Relaxed surfaces of InSiSe3 (P-31m)

Miller indices refer to the conventional cell with roughly a = 6.6 Å, c = 6.8 Å. A slab's termination, or an adsorbate's site, needn't be the most stable one. Unless it was free, the lattice is the bulk crystal's, which may come from another functional.

A (0001) slab (4 In, 12 Se and 4 Si atoms), relaxed in r2SCAN+rVV10:
20
Lattice="6.5194 0 0 -3.2597 5.6459 0 0 0 24.6688" pbc="T T F"
Se 4.328 0 7.17
Se 1.096 1.898 7.17
Se -2.164 3.748 7.17
Si 0 0 7.802
In 3.26 1.882 8.94
In 0 3.764 8.94
Si 0 0 10.079
Se 2.192 0 10.71
Se -1.096 1.898 10.71
Se 2.164 3.748 10.71
Se 4.328 0 13.958
Se 1.096 1.898 13.958
Se -2.164 3.748 13.958
Si 0 0 14.59
In 3.26 1.882 15.729
In 0 3.764 15.729
Si 0 0 16.867
Se 2.192 0 17.499
Se -1.096 1.898 17.499
Se 2.164 3.748 17.499
